Relaxed structures: SbSn on amorphous Al2O3

The learned potential PET-MAD made the oxide and the electrode by melting and quenching. DFT then relaxed the atoms toward forces of 0.1 eV/Å.

A periodic stack of oxide and electrode (Al58O87Sb22Sn21), relaxed in r2SCAN:
188
Lattice="10.5 0 0 0 10.5 0 0 0 28.5583" pbc="T T T"
O 8.868 2.502 0.119
O 4.402 10.378 0.119
Al 1.526 3.175 0.27
O 0.761 6.778 0.298
O 6.449 6.799 0.412
O 9.01 5.894 0.505
O 8.864 8.445 0.474
Al 8.38 10.233 0.494
O 3.293 2.625 0.602
Al 4.676 1.452 0.668
O 0.914 1.487 1.137
O 0.132 4.025 1.073
Al 5.135 5.877 1.121
O 2.075 9.2 1.293
O 3.521 6.462 1.447
Al 7.472 7.834 1.358
O 6.921 9.454 1.539
Al 10.453 5.721 1.657
Al 9.2 2.436 1.888
O 8.588 0.728 1.982
O 5.792 1.478 2.048
O 7.869 3.503 2.489
O 5.811 5.086 2.504
Al 6.884 0.143 2.808
Al 0.907 1.103 2.849
O 1.156 6.287 2.871
Al 2.12 9.433 2.943
O 7.401 7.096 2.958
Al 7.687 5.23 3.089
Al 2.846 6.543 3.054
Al 6.457 2.657 3.198
O 9.432 5.57 3.254
O 2.565 0.629 3.44
O 10.383 2.43 3.35
O 0.411 9.942 3.398
O 2.861 8.133 3.854
O 3.373 5.201 4.031
O 7.202 1.33 4.149
O 6.048 9.477 4.11
O 5.129 3.182 4.204
Al 5.193 4.985 4.208
Al 0.169 6.179 4.37
Al 6.605 7.792 4.365
O 7.063 4.78 4.701
O 5.297 6.692 4.84
Al 0.153 3.055 5.031
Al 0.109 9.477 5.082
Al 2.576 0.87 5.243
O 0.458 7.721 5.204
O 0.846 4.757 5.25
O 1.536 2.174 5.517
Al 2.505 8.22 5.646
Al 2.636 4.905 5.656
Al 5.349 10.058 5.697
O 4.286 1.008 5.752
Al 7.888 1.315 5.786
O 9.061 2.772 5.757
O 7.617 7.857 5.786
O 1.762 9.847 5.764
O 9.195 10.267 5.751
Al 4.968 2.683 5.904
Al 7.793 4.017 6.15
O 4.24 8.76 6.198
O 2.904 6.593 6.301
O 3.91 3.976 6.382
O 6.66 2.65 6.461
Al 4.67 7.032 6.521
O 6.837 10.464 6.59
Al 8.136 9.253 6.8
O 8.375 5.267 7.129
Al 7.564 6.756 7.341
O 5.869 6.634 7.627
O 8.429 8.125 8.112
Sb 10.063 0.557 9.055
Sn 10.377 7.78 9.323
Sn 4.204 3.643 9.502
Sn 5.992 1.273 9.629
Sb 3.842 9.513 9.729
Sn 2.263 1.472 9.886
Sn 3.315 6.383 9.932
Sn 8.61 2.677 10.291
Sn 9.472 5.475 11.085
Sn 9.225 9.602 11.546
Sb 7.074 7.396 11.614
Sn 1.733 4.866 12.022
Sn 1.713 8.965 11.973
Sb 5.016 5.121 12.148
Sb 4.89 9.266 12.335
Sb 5.656 1.79 12.482
Sb 1.361 1.821 12.618
Sb 8.663 1.718 13.037
Sn 8.826 4.556 13.915
Sb 1.945 6.933 13.972
Sn 3.565 1.747 14.467
Sn 7.289 7.161 14.51
Sn 10.094 7.765 15.29
Sn 4.448 6.762 15.48
Sb 7.058 9.855 15.782
Sb 6.714 3.611 15.897
Sb 0.304 3.989 15.978
Sb 3.965 9.812 16.01
Sb 0.715 10.335 16.149
Sn 3.438 4.008 16.183
Sn 8.842 1.719 16.686
Sb 9.93 6.23 17.728
Sb 7.682 8.453 18.226
Sn 7.332 4.775 18.462
Sn 5.146 6.944 18.547
Sn 2.214 6.57 18.72
Sb 4.118 10.317 18.85
Sb 1.285 9.627 18.888
Sb 2.535 3.453 18.952
Sb 7.933 0.708 19.408
Sn 5.261 2.684 19.429
Sb 9.96 3.388 19.852
Sb 10.404 0.729 20.822
O 2.01 6.535 20.881
O 4.8 5.123 21.173
O 9.679 7.674 21.207
O 5.566 2.066 21.492
Al 3.473 6.046 21.78
Al 6.329 5.453 21.892
Al 0.584 6.954 21.869
O 6.841 7.093 21.881
Al 6.509 0.568 22.044
O 7.499 4.146 22.013
Al 8.355 8.046 22.212
O 7.282 9.466 22.221
Al 9.264 4.131 22.398
O 4.14 7.47 22.699
Al 5.725 8.414 22.714
O 10.486 5.429 22.774
O 5.047 10.147 22.838
Al 6.044 3.094 22.875
O 2.698 5.459 23.275
O 1.245 7.867 23.255
O 7.151 1.682 23.368
O 5.81 4.805 23.613
O 8.94 7.733 23.913
O 4.64 2.342 24.045
O 9.31 3.428 24.025
Al 1.172 5.115 24.073
Al 2.809 7.202 24.078
Al 4.364 0.47 24.171
O 6.272 7.807 24.298
O 2.67 0.91 24.648
Al 8.243 2.211 24.62
O 1.405 3.467 24.72
Al 5.702 6.159 24.695
Al 0.06 7.736 24.743
Al 2.96 2.695 24.759
O 3.187 8.822 25.087
O 1.262 6.468 25.218
O 4.112 6.467 25.343
Al 7.81 7.785 25.338
O 0.327 9.489 25.277
Al 1.976 10.022 25.52
O 9.552 1.439 25.557
O 5.228 0.493 25.729
O 7.841 9.581 25.778
O 7.072 2.544 25.922
Al 0.051 2.988 25.858
Al 5.337 2.254 25.973
O 6.962 6.203 25.984
Al 9.436 10.247 26.104
O 3.829 3.195 26.19
Al 4.192 7.921 26.291
O 9.41 7.54 26.374
O 9.91 4.331 26.697
Al 6.359 10.032 26.724
O 5.659 8.498 26.911
O 1.044 2.304 27.282
O 2.016 10.266 27.279
Al 6.595 5.668 27.581
O 3.14 7.773 27.695
Al 7.302 2.416 27.772
O 9.799 10.423 27.835
O 7.224 0.553 27.899
O 5.446 2.433 27.884
Al 3.915 3.734 27.863
O 7.405 4.22 27.954
Al 0.791 0.753 28.095
O 2.375 4.666 28.147
O 4.933 5.145 28.077
Al 9.743 7.252 28.061
Al 9.182 4.251 28.241
Al 2.416 6.388 28.499
Al 3.04 9.393 28.472

A periodic stack of oxide and electrode (Al58O87Sb22Sn21), relaxed in r2SCAN:
188
Lattice="10.5 0 0 0 10.5 0 0 0 28.345" pbc="T T T"
O 9.836 1.041 0.108
O 7.112 2.659 0.253
O 2.295 1.911 0.355
O 6.73 7.699 0.486
O 2.131 9.967 0.601
Al 2.117 8.06 0.722
Al 8.181 1.375 0.908
Al 0.259 10.065 0.945
O 4.005 8.149 0.981
O 5.054 3.773 1.074
Al 6.875 4.362 1.102
O 0.185 3.258 1.315
Al 1.317 4.734 1.328
O 2.209 6.415 1.458
O 0.522 8.398 1.674
Al 2.349 0.912 1.759
O 10.299 5.521 1.98
Al 7.125 7.382 2.224
O 6.543 5.737 2.288
O 7.88 3.765 2.446
O 0.773 0.561 2.474
O 8.534 0.855 2.503
Al 4.086 3.442 2.497
Al 9.607 3.974 2.537
O 2.577 4.339 2.694
Al 10.389 7.114 2.7
Al 4.421 8.39 2.67
O 3.602 1.701 2.82
O 6.128 8.65 3.034
Al 2.622 6.065 3.123
O 8.681 7.498 3.079
Al 9.914 1.141 3.497
O 4.061 6.921 3.595
O 3.548 9.621 3.611
Al 6.966 4.684 3.843
O 10 2.895 3.904
O 5.112 3.884 3.874
O 1.192 6.712 3.892
Al 4.131 0.721 4.182
O 8.901 5.259 4.453
O 5.86 0.609 4.591
Al 6.372 9.386 4.698
O 6.658 6.287 4.795
Al 8.369 6.96 4.926
O 9.838 0.326 5.067
O 7.4 3.366 5.122
Al 5.014 6.756 5.167
Al 9.165 3.723 5.266
Al 4.236 3.918 5.445
O 7.832 8.761 5.356
O 5.01 8.518 5.542
Al 3.313 9.125 5.489
O 2.683 3.073 5.619
O 9.949 7.615 5.634
Al 6.556 1.934 5.731
Al 1.032 6.795 5.683
O 3.349 0.39 5.786
O 4.134 5.529 5.941
Al 9.454 9.279 5.914
O 2.168 8.053 6.054
O 0.923 5.165 6.24
O 4.988 2.539 6.328
O 10.063 2.828 6.536
O 7.697 1.123 6.669
Al 9.404 1.172 6.724
Al 1.249 3.532 6.657
Al 3.368 1.839 6.846
O 9.931 10.109 7.415
O 1.962 2.332 7.83
Sn 7.749 6.252 8.13
Sb 4.511 6.691 8.686
Sb 0.108 5.606 9.331
Sb 4.836 1.776 9.6
Sn 10.215 9.979 9.563
Sn 1.934 1.57 9.908
Sn 8.623 2.074 10.012
Sn 1.906 7.87 9.981
Sb 7.734 8.43 10.129
Sn 6.824 4.462 10.247
Sn 3.889 4.617 10.617
Sb 4.886 8.196 11.09
Sb 0.435 3.586 11.28
Sn 8.874 6.322 11.692
Sb 5.088 0.926 12.329
Sb 7.938 0.514 12.385
Sb 0.856 7.773 12.762
Sn 4.519 6.223 13.34
Sb 5.926 3.569 13.412
Sb 1.564 10.455 13.761
Sn 8.82 2.871 14.089
Sn 1.918 6.016 14.743
Sn 1.882 2.993 14.795
Sn 6.578 6.592 15.32
Sn 6.739 9.865 15.432
Sn 9.813 0.071 15.467
Sn 9.408 5.693 15.507
Sb 3.665 9.878 15.635
Sn 4.653 3.783 16.024
Sb 6.937 2.213 16.313
Sn 3.167 7.145 17.105
Sb 0.392 2.09 17.237
Sb 9.633 8.32 17.173
Sb 2.693 0.685 18.015
Sn 6.141 6.91 18.163
Sb 7.236 9.525 18.36
Sb 8.886 5.291 18.453
Sb 1.439 8.591 18.843
Sb 2.113 4.722 18.862
Sb 7.617 2.948 19.223
Sn 5.045 4.485 19.395
Sb 1.999 6.667 20.9
Sn 9.758 5.862 21.115
Al 3.213 0.64 21.318
O 4.527 1.895 21.292
O 1.995 9.956 21.347
O 7.634 8.558 21.427
O 7.394 0.9 21.546
O 4.674 4.505 21.671
O 9.819 0.847 21.776
Al 8.714 2.263 21.776
O 9.968 3.653 21.785
O 2.164 2.057 21.912
Al 8.461 9.99 21.952
O 4.602 10.07 22.002
Al 5.766 0.939 22.114
Al 3.619 3.166 22.202
Al 0.623 10.3 22.276
Al 7.423 7.125 22.354
Al 0.975 3.207 22.549
O 5.521 7.219 22.485
O 10.044 8.924 22.499
O 2.259 4.414 22.846
O 7.143 5.295 22.861
Al 5.392 5.514 22.861
Al 4.604 8.637 23.002
O 8.289 2.61 23.578
O 6.004 1.448 23.755
O 8.198 10.1 23.805
O 3.94 2.974 24.016
Al 8.106 4.336 24.009
O 7.983 7.516 24.033
O 0.981 0.094 24.053
O 3.164 8.675 24.093
Al 9.31 8.685 24.067
O 0.614 2.825 24.278
Al 3.149 4.506 24.366
O 4.659 5.451 24.502
O 5.532 9.076 24.483
Al 7.659 1.143 24.584
O 9.528 5.013 24.824
Al 1.67 9.175 24.849
Al 5.035 2.045 25.143
Al 0.327 1.322 25.158
Al 6.862 8.23 25.203
O 0.179 8.258 25.161
Al 0.416 4.167 25.411
Al 4.106 9.541 25.534
O 7.222 4.46 25.558
O 1.996 5.024 25.584
O 3.925 0.814 25.745
O 9.206 0.876 25.721
O 6.535 1.162 26.057
Al 5.597 5.178 26.086
O 6.375 6.881 26.299
O 8.015 8.808 26.415
O 2.458 9.556 26.367
O 5 3.445 26.493
O 1.291 1.583 26.578
Al 8.678 4.797 26.645
O 10.054 3.641 26.895
Al 0.066 7.75 26.869
O 5.12 9.115 27.002
O 9.338 6.52 27.058
Al 8.896 10.308 27.145
Al 2.534 5.681 27.214
Al 2.765 0.725 27.273
O 4.271 6.1 27.275
Al 5.996 0.125 27.397
Al 7.722 7.102 27.49
O 1.645 7.229 27.472
O 10.168 9.208 27.76
Al 0.668 2.593 28.047
O 7.505 5.243 28.016
Al 5.085 7.602 27.956
Al 5.376 2.672 28.061
O 1.828 4.368 28.064
O 4.711 1.05 28.187
O 7.506 0.025 28.291

A periodic stack of oxide and electrode (Al58O87Sb22Sn21), relaxed in r2SCAN:
188
Lattice="10.5 0 0 0 10.5 0 0 0 28.8263" pbc="T T T"
O 8.738 8.391 0.069
O 0.529 10.312 0.368
O 6.401 10.484 0.417
O 8.608 1.684 0.47
O 6.164 7.389 0.472
Al 7.056 8.845 0.741
Al 6.895 5.839 0.767
Al 9.819 7.173 0.829
Al 10.114 1.044 1.096
Al 3.823 5.977 1.365
O 5.407 5.033 1.479
Al 2.267 8.737 1.513
Al 2.727 1.477 1.561
O 8.453 6.349 1.676
Al 7.48 0.856 1.8
O 0.815 7.592 1.791
O 0.997 1.87 2.042
O 3.674 2.832 2.127
O 3.588 7.617 2.23
O 6.445 2.156 2.274
O 2.739 10.327 2.293
O 2.536 5.199 2.367
O 7.324 9.536 2.402
Al 5.398 3.487 2.513
O 9.23 0.753 2.638
Al 1.358 6.341 3.057
Al 8.608 5.911 3.358
Al 2.907 3.721 3.506
O 10.356 5.544 3.549
Al 0.06 1.381 3.57
O 7.529 4.611 3.766
O 4.587 4.239 3.945
Al 2.688 0.193 4.047
Al 7.2 8.868 4.001
Al 3.913 7.768 4.079
O 8.409 7.516 4.171
O 2.033 7.398 4.305
O 5.773 7.856 4.279
O 3.004 1.894 4.403
O 0.953 0.071 4.454
O 10.131 2.719 4.556
O 3.714 9.466 4.721
O 1.855 4.386 4.761
Al 0.106 4.44 5.026
O 7.227 10.115 5.337
O 5.706 2.236 5.483
Al 7.596 4.333 5.496
Al 4.633 4.891 5.548
O 4.121 6.594 5.548
O 9.095 5.382 5.766
Al 8.929 7.173 5.838
Al 4.04 2.102 5.882
Al 7.021 1.318 6.045
Al 5.81 7.18 5.995
Al 1.542 7.436 6.023
O 10.348 8.177 6.012
O 6.246 5.344 6.128
Al 0.512 9.855 6.077
O 8.134 2.736 6.214
Al 9.862 2.275 6.317
O 3.674 3.756 6.496
Al 3.732 9.615 6.542
O 10.072 0.628 6.706
O 0.419 3.568 6.742
O 7.475 7.739 6.655
O 2.045 9.033 6.68
Al 2 4.344 6.838
O 1.471 5.982 6.844
O 3.675 0.773 6.891
O 5.194 8.692 6.928
Al 6.846 9.376 7.081
O 7.004 0.536 7.649
Sb 2.677 4.044 9.525
Sn 7.419 1.189 9.691
Sb 8.203 4.272 9.729
Sn 9.882 6.898 9.685
Sb 2.908 7.122 9.782
Sb 0.047 0.204 9.933
Sn 5.63 6.093 10.041
Sb 7.321 8.383 9.972
Sn 4.438 1.949 10.08
Sn 2.912 10.078 10.13
Sn 0.254 3.002 10.609
Sb 9.781 9.684 12.505
Sn 8.398 4.351 12.631
Sn 2.95 6.682 12.711
Sb 10.385 6.707 12.664
Sn 6.47 9.26 12.672
Sb 4.526 2.359 13.005
Sn 1.888 3.762 13.023
Sn 7.466 1.498 13.143
Sn 5.516 5.146 13.144
Sn 3.469 9.643 13.051
Sb 1.098 0.036 14.445
Sb 7.175 8.16 15.318
Sn 10.354 7.903 15.581
Sb 8.753 1.872 15.891
Sn 1.603 4.269 15.876
Sn 4.934 9.768 16.046
Sb 5.793 5.662 16.08
Sb 2.888 6.916 16.091
Sb 5.878 2.292 16.323
Sb 9.37 5.085 16.325
Sn 9.326 9.955 17.594
Sb 2.595 2.341 17.905
Sn 1.893 7.599 18.749
Sb 4.936 9.932 18.986
Sb 9.91 5.806 19.064
Sb 1.353 10.474 19.116
Sn 9.157 2.054 19.156
Sb 6.05 2.23 19.24
Sb 7.431 8.662 19.393
Sn 6.773 5.598 19.675
Sb 1.423 3.932 19.882
Sn 3.758 5.788 19.986
O 9.53 0.685 21.514
Al 8.595 9.615 21.687
O 10.289 8.819 21.816
O 6.947 5.756 21.98
O 3.317 6.421 22.086
O 2.616 9.681 22.183
O 4.804 1.055 22.302
Al 8.322 1.801 22.268
O 7.069 3.092 22.322
Al 0.801 10.207 22.341
O 1.465 1.479 22.376
O 3.905 3.631 22.43
O 5.281 8.53 22.378
O 9.678 5.76 22.49
O 7.398 0.26 22.552
Al 3.472 8.154 22.591
Al 3.097 0.88 22.696
Al 5.369 2.757 22.734
O 9.454 3.107 22.744
Al 8.229 4.617 22.689
Al 6.58 7.289 22.762
Al 9.744 7.474 22.806
O 8.101 8.187 22.808
Al 5.794 10.19 22.91
Al 3.026 4.955 23.149
Al 0.646 2.85 23.198
O 1.316 4.493 23.521
O 0.722 9.943 24.123
Al 10.348 5.449 24.298
O 0.187 7.225 24.296
O 3.116 7.857 24.266
O 3.09 1.045 24.447
O 8.398 5.079 24.444
O 6.097 6.956 24.447
O 5.484 2.593 24.511
O 5.467 10.189 24.605
O 3.866 5.185 24.737
O 0.571 2.24 24.868
Al 4.363 6.878 25.076
Al 1.519 0.632 25.225
Al 1.257 8.343 25.289
Al 4.621 1.206 25.364
Al 7.22 5.931 25.471
Al 4.891 3.91 25.59
O 0.153 4.942 26.038
O 6.027 4.989 26.248
Al 5.727 9.332 26.164
O 2.158 9.678 26.16
O 3.906 2.675 26.372
Al 0.351 3.079 26.44
O 1.997 6.984 26.477
O 4.651 7.892 26.534
O 8.421 6.576 26.63
O 7.354 9.099 26.562
O 10.431 8.822 26.732
O 4.934 0.251 26.872
O 1.29 1.35 27.005
Al 8.775 8.315 27.077
O 9.264 3.284 27.201
Al 9.224 5.142 27.399
Al 2.697 2.352 27.545
Al 1.501 5.598 27.508
O 1.685 3.792 27.594
Al 3.232 7.663 27.568
Al 1.181 9.84 27.654
O 6.26 2.466 27.955
Al 7.862 2.936 28.275
Al 5.348 1.082 28.352
O 10.466 5.996 28.444
O 7.844 4.719 28.592
O 3.089 6.154 28.566
O 2.524 8.87 28.611
O 3.515 1.428 28.805

A periodic stack of oxide and electrode (Al58O87Sb22Sn21), relaxed in r2SCAN:
188
Lattice="10.5 0 0 0 10.5 0 0 0 28.0495" pbc="T T T"
O 8.391 10.413 0.21
Al 5.034 4.782 0.447
Al 7.766 6.673 0.607
O 8.326 2.339 0.675
O 5.538 3.021 0.661
O 6.009 6.171 0.733
O 3.325 4.956 0.963
O 4.741 0.377 1.083
O 3.859 8.169 1.066
Al 2.209 7.291 1.212
O 0.768 6.064 1.279
Al 3.079 9.848 1.254
Al 0.917 1.772 1.394
O 7.094 8.206 1.552
Al 7.027 2.823 1.728
Al 8.645 0.557 1.808
O 1.749 3.198 1.861
Al 5.406 7.696 1.892
O 1.562 8.855 1.932
O 2.326 0.813 1.978
O 8.534 6.396 2.275
O 10.072 1.462 2.48
Al 2.286 4.8 2.495
O 9.289 9.513 2.537
O 7.094 1.159 2.559
Al 5.506 0.402 2.683
Al 10.209 5.985 2.711
O 6.873 4.14 2.795
O 2.686 6.548 2.839
Al 8.294 8.116 2.867
Al 2.903 2.185 3.099
O 5.336 9.215 3.089
Al 0.421 9.021 3.324
O 5.315 6.675 3.418
O 3.479 3.87 3.51
O 0.715 4.876 3.647
O 4.467 1.425 3.67
Al 6.589 5.487 3.844
O 10.076 7.463 3.78
Al 0.007 1.407 4.173
O 1.679 1.895 4.363
Al 3.443 7.051 4.362
O 7.617 8.101 4.55
O 0.119 10.2 4.632
Al 5.97 8.828 4.715
O 2.037 8.236 4.878
O 8.055 5.551 5.021
O 9.173 2.049 5.138
Al 4.07 4.256 5.135
O 6.218 0.035 5.231
O 5.727 4.799 5.309
Al 1.173 4.918 5.367
O 2.903 5.592 5.403
Al 9.103 7.053 5.357
Al 4.883 1.391 5.46
O 4.49 8.177 5.461
Al 7.64 1.09 5.712
O 6.496 2.411 5.774
Al 7.28 4.051 5.907
O 3.763 2.774 6.003
O 0.176 6.173 6.048
O 3.409 0.384 6.056
Al 2.16 1.858 6.113
Al 3.134 9.157 6.123
O 1.011 3.457 6.316
Al 1.011 7.698 6.354
O 9.869 8.405 6.401
Al 10.06 10.166 6.386
O 0.637 1.062 6.795
Al 9.991 2.589 6.825
O 8.551 0.304 6.917
O 8.59 3.746 7.068
O 2.108 8.534 7.39
Sn 5.69 9.89 8.74
Sn 8.213 4.527 9.137
Sb 5.966 2.597 9.18
Sn 6.117 6.752 9.151
Sn 2.893 3.025 9.286
Sn 3.067 6.349 9.35
Sb 10.192 2.349 9.731
Sn 0.069 6.309 10.146
Sb 3.091 10.277 10.201
Sb 10.425 9.919 10.274
Sb 7.483 9.774 10.89
Sn 4.814 4.757 11.256
Sn 6.444 1.816 11.948
Sn 0.707 3.883 11.915
Sn 7.523 7.035 11.888
Sb 2.903 7.871 11.876
Sb 3.288 2.113 12.075
Sn 7.977 4.171 12.833
Sn 10.44 7.606 13.018
Sb 0.04 0.104 13.285
Sb 5.37 8.107 13.399
Sb 4.109 5.528 14.32
Sb 10.12 3.641 14.806
Sn 2.799 10.463 14.793
Sn 5.597 1.205 15.127
Sn 6.434 4.048 15.246
Sb 8.347 0.081 15.266
Sn 2.523 3.236 15.357
Sb 2.276 7.525 15.626
Sb 7.552 7.806 15.83
Sn 10.087 6.348 15.93
Sb 1.631 0.474 17.514
Sb 4.983 8.274 17.934
Sn 7.063 4.268 18.013
Sn 9.214 0.782 18.119
Sb 5.965 1.404 18.108
Sb 2.514 4.586 18.083
Sn 9.96 4.527 18.347
Sb 2.067 8.226 18.404
Sb 8.639 8.375 18.579
Sb 3.347 1.996 19.095
Sb 4.983 5.652 19.168
Sn 6.382 9.603 20.023
O 9.774 5.521 20.401
O 0.243 0.273 21.003
Al 10.412 6.933 21.295
O 1.402 7.944 21.485
O 8.05 1.519 21.566
Al 9.231 4.394 21.637
Al 1.457 9.744 21.595
O 3.126 10.374 21.583
O 7.51 4.176 21.825
Al 9.73 1.346 21.852
O 10.394 3.061 21.851
Al 3.731 1.488 21.969
O 5.148 2.645 21.965
O 9.217 7.819 22.143
Al 6.885 2.569 22.246
O 6.449 7.034 22.327
O 2.771 2.971 22.445
O 0.99 5.653 22.355
Al 1.294 3.851 22.624
Al 2.304 6.916 22.767
O 3.575 5.579 22.854
O 3.753 8.018 22.919
Al 4.3 3.944 22.971
Al 7.745 8.149 22.987
Al 7.387 5.612 23.101
O 9.156 5.236 23.243
Al 4.949 6.727 23.299
O 1.564 9.914 23.399
Al 3.374 9.659 23.457
O 4.225 0.717 23.631
O 9.677 0.868 23.633
O 5.84 4.887 23.593
O 7.291 9.672 23.575
O 6.823 1.935 24.006
Al 7.991 0.582 24.196
Al 0.119 5.78 24.185
O 0.903 4.122 24.311
O 7.706 7.021 24.403
O 1.382 7.12 24.399
Al 0.558 0.249 24.524
Al 5.174 1.721 24.707
O 4.45 3.31 24.686
O 5.094 6.653 25.142
O 3.331 9.079 25.238
O 1.225 1.665 25.422
Al 5.297 4.828 25.395
Al 0.502 3.265 25.764
O 9.969 5.716 25.835
Al 6.695 7.169 25.839
Al 1.778 8.223 25.795
O 8.272 0.367 25.948
O 0.804 9.744 25.968
O 9.283 3.042 26.248
O 6.929 5.111 26.166
O 5.05 0.961 26.336
Al 4.421 9.72 26.444
Al 8.606 4.725 26.481
O 5.995 8.938 26.46
Al 1.674 0.7 26.884
O 4.334 4.556 26.875
Al 7.65 9.457 27.018
O 1.186 4.287 27.087
O 7.942 7.677 27.116
Al 8.964 1.476 27.3
O 1.581 7.242 27.32
Al 0.297 5.876 27.514
O 2.946 10.094 27.515
O 2.935 2.195 27.553
Al 2.797 3.959 27.615
O 0.291 1.286 27.874
Al 4.589 1.675 27.932
O 9.011 5.442 28.046

A periodic stack of oxide and electrode (Al58O87Sb22Sn21), relaxed in r2SCAN:
188
Lattice="10.5 0 0 0 10.5 0 0 0 27.6044" pbc="T T T"
Al 9.928 3.091 0.33
O 1.935 5.698 0.408
O 6.953 5.438 0.587
Al 0.29 6.099 0.585
O 1.231 2.992 0.956
O 4.307 1.444 1.065
O 9.118 1.658 1.135
O 4.138 4.345 1.067
O 6.549 2.937 1.243
O 9.872 4.697 1.227
O 2.463 9.319 1.236
O 6.725 10.463 1.333
Al 4.944 10.143 1.351
Al 9.978 0.114 1.503
Al 7.442 1.505 1.682
Al 7.307 8.762 1.664
Al 2.838 5.293 1.819
O 0.278 7.437 1.798
O 5.526 8.366 1.793
Al 4.884 2.909 1.867
O 0.897 0.803 2.194
Al 6.989 5.649 2.343
Al 1.826 8.096 2.314
O 8.986 9.354 2.287
O 3.098 6.924 2.551
O 7.799 7.213 2.563
Al 2.458 0.1 2.738
Al 1.375 2.618 2.676
Al 9.581 4.473 2.96
Al 4.743 7.408 3.046
O 4.224 10.254 3.021
Al 9.446 7.65 3.067
O 7.863 4.344 3.155
O 2.135 4.396 3.191
O 5.467 5.806 3.214
O 7.438 1.605 3.395
O 2.661 1.742 3.506
O 10.359 3.025 3.549
O 5.316 3.17 3.557
O 9.912 5.959 3.699
O 1.605 9.244 3.662
Al 7.106 3.18 4.29
Al 4.855 4.538 4.623
O 4.812 8.26 4.584
O 9.702 0.349 4.718
Al 4.909 10.045 4.664
Al 7.934 0.699 4.84
O 9.887 8.086 4.769
Al 2.307 4.861 4.979
Al 0.373 9.51 4.997
Al 10.095 2.086 5.067
O 3.752 5.908 5.158
O 6.508 10.359 5.196
Al 2.809 1.926 5.26
O 3.455 3.545 5.432
Al 9.995 6.382 5.421
O 8.373 2.408 5.455
O 6.385 4.375 5.484
O 3.648 0.386 5.686
O 1.154 2.135 5.786
O 1.002 5.574 5.835
Al 4.476 7.265 6.007
O 8.665 5.946 6.365
O 1.196 9.604 6.466
Al 7.079 5.463 6.737
O 5.874 6.766 6.938
Al 2.801 9.851 6.956
O 3.705 8.374 7.08
Sb 9.171 0.028 8.186
Sn 0.223 2.429 8.343
Sn 0.932 5.217 8.279
Sn 5.552 8.329 8.618
Sn 3.574 3.828 8.779
Sn 6.52 3.871 8.821
Sb 2.726 1.049 9.073
Sn 6.866 1.126 9.527
Sb 3.373 7.139 10.534
Sb 0.166 10.367 10.742
Sb 7.466 7.406 10.87
Sb 0.02 7.41 11.021
Sb 10.265 4.051 11.052
Sb 4.504 0.878 11.38
Sb 6.98 4.605 11.547
Sb 3.913 4.389 11.599
Sn 8.575 1.574 11.775
Sn 5.112 8.623 12.102
Sn 2.097 10.47 13.313
Sn 1.487 4.124 13.4
Sb 0.338 8.139 13.834
Sn 8.346 9.63 14.208
Sb 8.936 5.273 14.364
Sn 8.139 2.288 14.473
Sb 4.399 9.142 14.805
Sb 0.588 1.824 14.893
Sn 5.25 1.663 15.004
Sn 2.471 6.344 15.044
Sb 6.73 7.131 15.011
Sb 4.933 4.667 15.103
Sn 9.209 5.734 17.13
Sn 8.677 9.778 17.066
Sb 2.876 10.301 17.461
Sn 6.523 1.16 17.624
Sn 0.308 2.111 17.758
Sb 1.463 6.071 17.842
Sn 5.427 4.891 18.002
Sb 7.119 7.502 17.964
Sn 2.919 3.309 18.266
Sb 8.227 3.405 18.409
Sn 3.786 7.649 18.429
Sb 0.358 9.887 18.822
Sb 4.496 0.779 19.56
O 2.342 3.562 20.373
O 3.727 8.05 20.532
Al 8.571 3.968 21.064
O 6.98 4.638 21.126
Al 5.196 8.971 21.072
O 6.865 9.763 21.121
Al 2.403 5.098 21.222
O 9.358 7.926 21.169
O 6.193 7.374 21.311
O 8.123 2.205 21.448
O 10.404 3.195 21.423
O 1.577 6.644 21.427
Al 1.564 2.457 21.499
Al 7.744 8.262 21.557
O 0.638 0.871 21.691
Al 5.791 5.676 21.706
O 4.053 5.297 21.781
Al 7.143 0.825 21.918
Al 10.386 6.856 22.023
O 9.512 5.293 22.121
Al 9.63 1.646 22.248
Al 2.962 7.871 22.17
O 2.704 1.604 22.706
O 4.407 9.22 22.651
O 8.637 0.245 22.836
O 5.708 1.15 22.811
O 1.833 4.346 22.86
O 1.745 8.968 22.864
Al 1.605 0.207 22.985
Al 0.027 4.189 23.128
O 7.68 8.226 23.352
Al 4.266 1.835 23.478
O 6.095 5.646 23.533
Al 3.377 5.027 23.64
O 3.266 6.866 23.611
O 10.12 2.532 23.724
O 4.526 3.542 23.797
O 0.092 7.097 23.861
Al 6.587 7.183 24.223
Al 8.371 9.688 24.199
Al 5.15 9.808 24.172
Al 6.107 4.084 24.409
O 7.461 2.946 24.466
Al 0.961 8.575 24.479
O 0.796 10.424 24.546
O 9.839 4.718 24.767
O 6.79 10.239 24.789
O 4.237 0.716 24.896
O 5.238 8.119 24.876
Al 9.467 6.388 25.133
Al 9.251 3.026 25.209
O 9.484 8.793 25.241
Al 7.196 1.365 25.32
O 3.233 5.332 25.407
Al 3.722 7.131 25.393
O 8.904 1.01 25.525
O 7.639 6.569 25.523
O 2.319 8.363 25.801
Al 0.09 0.589 26.054
O 5.783 4.393 26.123
O 0.264 2.462 26.366
O 6.189 1.877 26.603
O 3.48 2.871 26.558
Al 4.515 1.314 26.711
O 1.856 0.606 26.817
O 8.557 3.495 26.842
Al 4.106 4.713 26.81
O 10.018 6.859 26.805
O 4.765 6.612 26.881
Al 9.231 8.477 26.947
Al 6.56 6.741 27.048
Al 1.925 2.345 27.091
Al 2.698 9.581 27.097
O 4.403 10.014 27.203
Al 6.894 3.733 27.325
O 10.119 9.922 27.464
O 7.613 8.172 27.588
